Relaxed crystal structures

Rb3Nb(O2)4 (I-42m), relaxed in HSE06:
{"group": "I-42m", "cell": {"a": 7.119, "c": 8.184}, "sites": [["Rb", "2a", 0, 0, 0], ["Rb", "4d", 0, 0.5, 0.25], ["Nb", "2b", 0, 0, 0.5], ["O", "8i", 0.1348, 0.1348, 0.3216], ["O", "8i", 0.2025, 0.2025, 0.4793]]}

MgPa3O8 (Pm-3m), relaxed in HSE06:
{"group": "Pm-3m", "cell": {"a": 5.318}, "sites": [["Mg", "1a", 0, 0, 0], ["Pa", "3c", 0, 0.5, 0.5], ["O", "8g", 0.2528, 0.2528, 0.2528]]}

K3Nb(O2)4 (I-42m), relaxed in HSE06:
{"group": "I-42m", "cell": {"a": 6.841, "c": 7.985}, "sites": [["K", "2a", 0, 0, 0], ["K", "4d", 0, 0.5, 0.25], ["Nb", "2b", 0, 0, 0.5], ["O", "8i", 0.1401, 0.1401, 0.3169], ["O", "8i", 0.2104, 0.2104, 0.4788]]}

Rb3Li(O2)4 (I4/mmm), relaxed in HSE06:
{"group": "I4/mmm", "cell": {"a": 6.773, "c": 9.4}, "sites": [["Rb", "2a", 0, 0, 0], ["Rb", "4d", 0, 0.5, 0.25], ["Li", "2b", 0, 0, 0.5], ["O", "16m", 0.2049, 0.2049, 0.4301]]}
